Relaxed surfaces of VB3 (C2/m)

Miller indices refer to the conventional cell with roughly a = 7.6 Å, b = 2.9 Å, c = 5.9 Å, beta = 110.3°. A slab's termination, or an adsorbate's site, needn't be the most stable one. Unless it was free, the lattice is the bulk crystal's, which may come from another functional.

A (111) slab (30 B and 10 V atoms), relaxed in r2SCAN:
40
Lattice="4.0685 0 0 -0.8421 6.5298 0 0 0 25.1023" pbc="T T F"
B 0.033 2.959 7.47
B 2.9 4.076 7.596
B 1.089 0.087 7.707
V 2.105 2.035 7.672
B 0.01 1.308 7.845
B 1.358 3.866 8.308
V 2.177 5.996 8.293
B 0.104 5.083 8.48
B 3.116 1.498 9.568
B 1.792 2.678 9.721
V 1.04 0.549 9.925
B 3.199 5.123 10.022
B 2.192 6.48 10.43
V 1.127 4.513 10.577
B 0.321 2.38 10.701
B 3.099 3.579 10.866
B 2.069 0.053 11.92
B 0.749 1.224 12.042
V 3.199 5.627 12.225
B 2.131 3.655 12.345
B 1.131 5.016 12.757
V 0.063 3.044 12.877
B 3.354 0.917 13.06
B 2.034 2.088 13.182
B 0.162 5.092 14.237
B 2.94 6.291 14.401
V 2.134 4.158 14.526
B 1.069 2.191 14.672
B 0.062 3.548 15.08
V 3.063 1.592 15.177
B 1.469 5.992 15.381
B 0.987 0.643 15.534
B 3.157 3.588 16.622
V 1.084 2.675 16.809
B 1.903 4.805 16.795
B 0.025 0.833 17.257
V 1.998 0.106 17.431
B 3.014 2.054 17.396
B 0.362 4.595 17.506
B 3.228 5.712 17.633

A (001) slab (18 B and 6 V atoms), relaxed in r2SCAN with the first 10 atoms held:
24
Lattice="2.9421 0 0 -1.4711 3.7932 0 0 0 30.0791" pbc="T T F"
B 1.471 2.792 11.752
B 1.471 1.382 12.804
B 0 0.367 13.088
B 1.471 2.75 14.14
V 1.471 0.637 14.786
B 0 2.288 15.029
B 0 1.209 16.386
V 1.471 2.86 16.629
B 1.471 0.748 17.275
B 0 3.131 18.327
B 1.471 3.479 7.413
B 0 2.565 7.629
B 0 1.04 8.552
V 1.471 2.675 9.323
B 1.471 0.557 9.517
B 0 3.265 10.871
V 0 1.11 11.107
B 1.471 2.12 18.613
B 1.471 0.704 19.687
V 0 2.357 20.298
B 0 0.215 20.559
V 1.471 0.823 22.07
B 1.471 2.996 22.075
B 0 2.397 22.534

A (100) slab (18 B and 6 V atoms), relaxed in r2SCAN:
24
Lattice="2.9421 0 0 0 5.8899 0 0 0 24.6915" pbc="T T F"
B 0 5.43 7.376
B 1.471 0.384 7.56
B 1.471 1.947 8.304
V 1.471 4.175 8.298
B 0 2.635 8.941
V 0 0.495 9.26
B 0 4.061 10.111
B 1.471 5.052 10.278
B 1.471 0.843 10.84
B 0 1.804 10.98
B 0 3.302 11.893
V 0 5.408 11.925
V 1.471 1.799 12.766
B 1.471 3.905 12.798
B 1.471 5.403 13.712
B 0 0.474 13.851
B 0 2.154 14.413
B 1.471 3.145 14.581
V 1.471 0.822 15.432
B 1.471 4.571 15.751
V 0 3.031 16.393
B 0 5.259 16.387
B 0 0.933 17.132
B 1.471 1.777 17.315

A (40-1) slab (36 B and 12 V atoms), relaxed in r2SCAN:
48
Lattice="2.9421 0 0 1.4711 11.0514 0 0 0 25.0465" pbc="T T F"
B 1.471 6.18 7.437
B 2.942 2.348 7.46
V 1.471 0.746 7.607
B 2.942 6.982 7.836
B 1.471 2.977 7.862
V 2.942 4.651 7.926
B 2.942 9.363 7.886
B 1.471 10.201 8.008
B 2.942 0.568 9.181
B 2.942 8.107 9.153
V 1.471 6.376 9.543
B 1.471 3.982 9.565
B 1.471 1.337 9.713
V 2.942 10.067 9.906
B 2.942 4.808 10.06
B 1.471 8.378 10.222
B 1.471 2.608 10.961
B 2.942 6.176 11.183
V 2.942 0.892 11.362
B 1.471 7.078 11.618
B 1.471 9.46 11.597
V 1.471 4.591 11.741
B 2.942 2.897 12.013
B 2.942 10.352 12.016
B 1.471 0.7 13.031
B 1.471 8.155 13.034
V 2.942 6.46 13.306
B 2.942 1.592 13.45
B 2.942 3.973 13.428
V 1.471 10.16 13.685
B 1.471 4.875 13.863
B 2.942 8.444 14.085
B 2.942 2.674 14.825
B 1.471 6.243 14.986
V 1.471 0.984 15.141
B 2.942 9.715 15.333
V 2.942 4.676 15.503
B 2.942 7.07 15.481
B 1.471 2.944 15.893
B 1.471 10.484 15.865
B 2.942 0.85 17.039
V 1.471 6.4 17.12
B 1.471 1.689 17.16
B 1.471 4.07 17.21
B 2.942 8.075 17.185
V 2.942 10.305 17.439
B 2.942 4.871 17.61
B 1.471 8.703 17.587
